Relaxed structures from a DFT study of Al on Si's site next to O on C's site in SiC (P63mc); 4H polytype

They can include metastable forms, forms that only their symmetry keeps from distorting, and reference structures, such as a clean host or a free molecule. Many lattices were held, and may come from another functional. Learned potentials proposed many of the starting structures, and made any amorphous part.

A supercell with the defect (1 Al, 47 C, 1 O and 47 Si atoms, charge -1), relaxed in HSE06:
96
Lattice="9.2337 5.3311 0 -9.2337 5.3311 0 0 5.3311 10.0772" pbc="T T T"
Si -6.134 5.336 0.001
Si 1.531 8.016 0.004
Si -9.16 5.371 0.114
C 6.183 5.354 1.834
C 1.539 2.661 1.892
C -6.139 5.328 1.896
C -3.067 5.324 1.888
C 0 5.322 1.886
C 3.076 5.323 1.892
C -4.608 8 1.882
C -1.534 8.001 1.885
C 1.548 7.986 1.898
C 4.618 7.991 1.886
C -1.534 2.637 1.96
C 0.067 10.631 1.996
Si 0.001 1.762 2.538
Si -4.609 4.436 2.509
Si -1.532 4.413 2.511
Si 1.534 4.434 2.525
Si 4.63 4.449 2.496
Si -6.153 7.106 2.516
Si -3.07 7.104 2.507
Si 0.005 7.1 2.515
Si 3.084 7.1 2.516
Si 6.168 7.117 2.523
Si -1.513 9.785 2.508
Si 1.572 9.754 2.552
C -1.538 4.443 4.417
C 1.53 4.444 4.431
C -6.157 7.106 4.415
C -3.079 7.106 4.402
C 0 7.109 4.416
C 3.08 7.097 4.411
C 6.149 7.1 4.421
C -4.612 9.774 4.398
C -1.544 9.78 4.405
C 1.56 9.754 4.444
C 4.608 9.762 4.398
C 0.013 12.436 4.435
Si -3.095 5.319 4.998
Si 3.078 5.328 5.039
Si -4.618 7.996 5.029
Si -1.542 8.008 5.022
Si 1.547 7.986 5.047
Si 4.612 7.99 5.035
Si 7.699 7.992 5.034
Si -3.08 10.664 5.04
Si 0.008 10.658 5.035
Si 3.078 10.657 5.044
Si -0.015 5.338 5.054
Si -7.697 7.996 5.053
C -4.627 7.998 6.916
C -1.551 8.015 6.91
C 1.54 7.986 6.925
C 4.603 7.996 6.923
C 6.103 10.642 6.868
C -6.166 10.661 6.927
C -3.088 10.669 6.92
C -0.011 10.662 6.918
C 3.058 10.666 6.927
C -1.542 13.329 6.927
C 1.527 13.339 6.939
C -0.046 5.355 6.976
Si -1.643 6.241 7.445
Si 6.145 8.879 7.532
Si 1.532 6.226 7.586
Si -6.164 8.889 7.566
Si -3.101 8.9 7.575
Si 0.01 8.888 7.558
Si 3.068 8.889 7.563
Si -1.546 11.55 7.558
Si -4.624 11.554 7.564
Si 1.518 11.556 7.566
Si 4.585 11.556 7.55
Si -0.014 14.229 7.588
O -2.149 6.399 9.066
C -3.139 8.926 9.433
C 0.072 8.9 9.409
C 6.172 8.91 9.428
C 4.543 11.556 9.45
C 1.612 6.228 9.461
C -6.168 8.893 9.457
C 3.093 8.895 9.455
C -4.597 11.577 9.456
C -1.537 11.558 9.451
C 1.515 11.561 9.458
C 0.009 14.233 9.472
Si 6.074 10.667 10.021
Al -1.512 7.918 10.053
Si -4.623 8.016 10.064
Si 1.549 7.999 10.064
Si 4.624 8.009 10.067
Si -0.003 10.642 10.061
Si -3.075 10.656 10.065
Si 3.038 10.665 10.074
Si -1.523 13.343 10.069

A supercell with the defect (1 Al, 47 C, 1 O and 47 Si atoms, charge -1), relaxed in PBEsol:
96
Lattice="9.2337 5.3311 0 -9.2337 5.3311 0 0 5.3311 10.0772" pbc="T T T"
Si -6.148 5.333 0.001
Si 1.533 8.011 0.004
Si 0.102 10.641 0.121
C 6.177 5.353 1.844
C 1.536 2.661 1.89
C -6.143 5.33 1.894
C -3.07 5.326 1.887
C -0.002 5.324 1.886
C 3.076 5.324 1.891
C -4.61 8 1.884
C -1.537 8.003 1.885
C 1.545 7.985 1.897
C 4.616 7.993 1.886
C -1.538 2.638 1.952
C 0.056 10.636 1.99
Si -0.004 1.764 2.535
Si -4.611 4.438 2.509
Si -1.535 4.415 2.507
Si 1.534 4.437 2.523
Si 4.629 4.45 2.495
Si -6.155 7.107 2.516
Si -3.072 7.105 2.507
Si 0.003 7.101 2.516
Si 3.082 7.1 2.516
Si 6.165 7.116 2.525
Si -1.52 9.788 2.511
Si 1.57 9.755 2.545
C -1.537 4.443 4.414
C 1.531 4.444 4.428
C -6.157 7.105 4.414
C -3.078 7.107 4.403
C 0 7.11 4.416
C 3.081 7.097 4.411
C 6.149 7.101 4.42
C -4.612 9.773 4.398
C -1.543 9.78 4.406
C 1.562 9.755 4.44
C 4.611 9.764 4.4
C 0.012 12.435 4.431
Si -3.091 5.321 5.002
Si 3.079 5.328 5.038
Si -7.696 7.995 5.049
Si -4.618 7.996 5.028
Si -1.541 8.008 5.023
Si 1.549 7.987 5.045
Si 4.613 7.992 5.035
Si 7.698 7.992 5.031
Si -3.08 10.664 5.039
Si 0.01 10.657 5.032
Si 3.08 10.658 5.044
Si -0.014 5.338 5.051
C -4.628 7.999 6.914
C -1.551 8.018 6.913
C 1.54 7.987 6.924
C 4.604 7.998 6.923
C 6.109 10.646 6.88
C -6.167 10.662 6.927
C -3.09 10.67 6.92
C -0.01 10.663 6.917
C 3.061 10.667 6.928
C -1.543 13.328 6.923
C 1.527 13.338 6.936
C -0.042 5.352 6.97
Si -1.63 6.244 7.445
Si 6.146 8.879 7.535
Si 1.53 6.226 7.579
Si -6.165 8.889 7.564
Si -3.104 8.902 7.57
Si 0.01 8.891 7.555
Si 3.068 8.89 7.563
Si -1.547 11.549 7.557
Si -4.626 11.556 7.565
Si 1.52 11.556 7.566
Si 4.589 11.558 7.552
Si -0.014 14.224 7.579
O -2.056 6.385 9.116
C -3.152 8.933 9.428
C 0.067 8.901 9.409
C 6.171 8.905 9.43
C 4.562 11.558 9.45
C 1.585 6.227 9.456
C -6.172 8.893 9.454
C 3.09 8.894 9.455
C -4.609 11.58 9.458
C -1.541 11.555 9.451
C 1.52 11.558 9.458
C 0.007 14.215 9.463
Si 6.086 10.656 10.039
Si -4.628 8.016 10.065
Al -1.535 7.969 10.054
Si 1.543 8.002 10.065
Si 4.621 8.012 10.07
Si -0.003 10.644 10.064
Si -3.083 10.662 10.066
Si 3.048 10.664 10.075
Si -1.53 13.337 10.069

A supercell with the defect (1 Al, 47 C, 1 O and 47 Si atoms, charge -1), relaxed in RPBE:
96
Lattice="9.2337 5.3311 0 -9.2337 5.3311 0 0 5.3311 10.0772" pbc="T T T"
Si -6.144 5.334 0.001
Si 1.53 8.018 0.004
Si 0.09 10.672 0.123
C 6.179 5.352 1.842
C 1.537 2.661 1.891
C -6.142 5.33 1.894
C -3.069 5.325 1.888
C -0.002 5.323 1.886
C 3.075 5.324 1.891
C -4.61 8 1.884
C -1.536 8.002 1.885
C 1.546 7.985 1.897
C 4.617 7.992 1.886
C -1.538 2.638 1.956
C 0.06 10.633 1.996
Si -0.003 1.763 2.536
Si -4.61 4.437 2.509
Si -1.534 4.414 2.508
Si 1.534 4.436 2.523
Si 4.629 4.449 2.496
Si -6.154 7.107 2.517
Si -3.072 7.104 2.507
Si 0.004 7.101 2.516
Si 3.083 7.1 2.516
Si 6.166 7.116 2.525
Si -1.518 9.786 2.511
Si 1.571 9.754 2.548
C -1.537 4.443 4.415
C 1.531 4.444 4.428
C -6.157 7.106 4.414
C -3.078 7.107 4.402
C 0 7.109 4.415
C 3.081 7.097 4.41
C 6.149 7.101 4.42
C -4.612 9.774 4.398
C -1.544 9.78 4.406
C 1.562 9.755 4.442
C 4.609 9.763 4.398
C 0.013 12.436 4.432
Si -3.093 5.32 4.999
Si 3.079 5.327 5.038
Si -4.618 7.996 5.028
Si -1.541 8.008 5.022
Si 1.548 7.987 5.045
Si 4.612 7.991 5.035
Si 7.699 7.992 5.032
Si -3.08 10.664 5.04
Si 0.01 10.658 5.032
Si 3.079 10.658 5.044
Si -0.013 5.338 5.051
Si -7.696 7.996 5.051
C -4.627 7.999 6.915
C -1.55 8.017 6.911
C 1.54 7.987 6.924
C 4.603 7.997 6.923
C 6.105 10.643 6.874
C -6.166 10.662 6.927
C -3.089 10.669 6.921
C -0.01 10.663 6.917
C 3.059 10.666 6.928
C -1.542 13.328 6.925
C 1.527 13.339 6.937
C -0.042 5.353 6.97
Si -1.633 6.241 7.437
Si 6.145 8.879 7.533
Si 1.531 6.226 7.58
Si -6.164 8.889 7.565
Si -3.102 8.901 7.573
Si 0.011 8.89 7.556
Si 3.068 8.89 7.563
Si -1.546 11.55 7.558
Si -4.626 11.555 7.565
Si 1.519 11.557 7.566
Si 4.588 11.557 7.552
Si -0.015 14.227 7.583
O -2.076 6.379 9.1
C -3.142 8.927 9.432
C 0.068 8.902 9.409
C 6.17 8.904 9.429
C 4.555 11.558 9.45
C 1.595 6.228 9.455
C -6.17 8.893 9.455
C 3.09 8.895 9.455
C -4.605 11.577 9.457
C -1.539 11.557 9.451
C 1.517 11.563 9.458
C 0.004 14.23 9.467
Si 6.077 10.655 10.036
Al -1.52 7.949 10.058
Si -4.624 8.016 10.065
Si 1.543 8.001 10.065
Si 4.621 8.01 10.069
Si -0.004 10.644 10.063
Si -3.079 10.659 10.066
Si 3.043 10.666 10.074
Si -1.528 13.34 10.069

A supercell with the defect (1 Al, 47 C, 1 O and 47 Si atoms, charge -1), relaxed in r2SCAN:
96
Lattice="9.2337 5.3311 0 -9.2337 5.3311 0 0 5.3311 10.0772" pbc="T T T"
Si -6.129 5.336 0.003
Si 3.038 5.334 -0.001
Si 1.53 8.013 0.005
Si -9.161 5.381 0.108
C 6.183 5.353 1.833
C 1.54 2.662 1.891
C -6.139 5.329 1.895
C -3.068 5.325 1.887
C 0.001 5.322 1.885
C 3.076 5.325 1.89
C -4.607 8 1.88
C -1.534 8.001 1.884
C 1.548 7.987 1.897
C 4.619 7.992 1.884
C -1.533 2.638 1.953
C 0.064 10.633 1.992
Si -0.001 1.764 2.537
Si -4.609 4.437 2.509
Si -1.532 4.413 2.508
Si 1.534 4.435 2.524
Si 4.629 4.448 2.496
Si -6.154 7.107 2.516
Si -3.07 7.104 2.507
Si 0.004 7.101 2.514
Si 3.084 7.102 2.515
Si 6.17 7.119 2.52
Si -1.513 9.784 2.508
Si 1.569 9.756 2.551
C -1.539 4.444 4.416
C 1.53 4.445 4.43
C -6.158 7.107 4.415
C -3.08 7.107 4.402
C -0.002 7.109 4.415
C 3.079 7.099 4.411
C 6.149 7.102 4.419
C -4.613 9.775 4.399
C -1.544 9.78 4.406
C 1.558 9.756 4.442
C 4.607 9.763 4.399
C 0.012 12.438 4.435
Si -3.095 5.319 5
Si 3.078 5.328 5.039
Si -4.618 7.996 5.03
Si -1.543 8.008 5.023
Si 1.546 7.987 5.047
Si 4.612 7.99 5.035
Si 7.699 7.993 5.036
Si -3.08 10.664 5.039
Si 0.007 10.659 5.036
Si 3.077 10.657 5.043
Si -0.015 5.338 5.054
Si -7.698 7.996 5.053
C -4.627 7.998 6.917
C -1.551 8.014 6.91
C 1.54 7.986 6.925
C 4.604 7.996 6.923
C 6.103 10.641 6.868
C -6.165 10.661 6.928
C -3.087 10.668 6.92
C -0.01 10.661 6.92
C 3.058 10.665 6.927
C -1.542 13.329 6.928
C 1.527 13.34 6.939
C -0.045 5.355 6.976
Si -1.642 6.24 7.444
Si 6.147 8.879 7.533
Si 1.534 6.225 7.588
Si -6.164 8.889 7.568
Si -3.099 8.899 7.578
Si 0.01 8.886 7.56
Si 3.069 8.888 7.563
Si -1.545 11.548 7.559
Si -4.621 11.552 7.565
Si 1.52 11.556 7.567
Si 4.584 11.555 7.55
Si -0.014 14.228 7.59
O -2.158 6.403 9.064
C -3.136 8.923 9.434
C 0.069 8.897 9.41
C 6.171 8.91 9.428
C 4.541 11.555 9.449
C 1.62 6.23 9.463
C -6.168 8.893 9.458
C 3.094 8.894 9.455
C -4.593 11.573 9.456
C -1.536 11.557 9.452
C 1.52 11.562 9.458
C 0.007 14.232 9.473
Al -1.509 7.906 10.05
Si 6.067 10.666 10.022
Si -4.622 8.017 10.064
Si 1.549 8 10.067
Si 4.624 8.008 10.068
Si -0.004 10.641 10.063
Si -3.073 10.653 10.067
Si -1.523 13.342 10.071
